Relaxed surfaces of K2CuP (Cmcm)

Miller indices refer to the conventional cell with roughly a = 9.7 Å, b = 7.3 Å, c = 5.8 Å. A slab's termination, or an adsorbate's site, needn't be the most stable one. Unless it was free, the lattice is the bulk crystal's, which may come from another functional.

A (100) slab (6 Cu, 12 K and 6 P atoms), relaxed in r2SCAN+rVV10:
24
Lattice="5.6506 0 0 0 7.371 0 0 0 28.6169" pbc="T T F"
K 1.413 2.263 7.761
K 4.238 5.108 7.761
P 4.238 1.72 9.411
P 1.413 5.651 9.411
Cu 0 0 9.487
Cu 2.825 0 9.487
K 1.413 2.662 11.072
K 4.238 4.709 11.072
K 4.238 1.055 12.66
K 1.413 6.316 12.66
P 1.413 1.968 14.308
Cu 0 3.686 14.308
Cu 2.825 3.686 14.308
P 4.238 5.403 14.308
K 4.238 1.055 15.957
K 1.413 6.316 15.957
K 1.413 2.662 17.544
K 4.238 4.709 17.544
Cu 0 0 19.13
Cu 2.825 0 19.13
P 4.238 1.72 19.206
P 1.413 5.651 19.206
K 1.413 2.263 20.856
K 4.238 5.108 20.856

A (100) slab (10 Cu, 20 K and 10 P atoms), relaxed in r2SCAN+rVV10 with the first 12 atoms held:
40
Lattice="5.6506 0 0 0 7.371 0 0 0 38.3847" pbc="T T F"
K 4.238 1.053 15.953
K 1.413 6.318 15.953
K 1.413 2.632 17.548
K 4.238 4.739 17.548
Cu 0 0 19.192
Cu 2.825 0 19.192
P 4.238 1.719 19.192
P 1.413 5.652 19.192
K 1.413 2.632 20.837
K 4.238 4.739 20.837
K 4.238 1.053 22.432
K 1.413 6.318 22.432
K 1.413 2.263 7.761
K 4.238 5.108 7.761
P 4.238 1.72 9.411
P 1.413 5.651 9.411
Cu 0 0 9.487
Cu 2.825 0 9.487
K 1.413 2.662 11.072
K 4.238 4.709 11.072
K 4.238 1.055 12.66
K 1.413 6.316 12.66
P 1.413 1.968 14.308
Cu 0 3.686 14.308
Cu 2.825 3.686 14.308
P 4.238 5.403 14.308
P 1.413 1.968 24.076
Cu 0 3.686 24.076
Cu 2.825 3.686 24.076
P 4.238 5.403 24.076
K 4.238 1.055 25.724
K 1.413 6.316 25.724
K 1.413 2.662 27.312
K 4.238 4.709 27.312
Cu 0 0 28.897
Cu 2.825 0 28.897
P 4.238 1.72 28.974
P 1.413 5.651 28.974
K 1.413 2.263 30.624
K 4.238 5.108 30.624
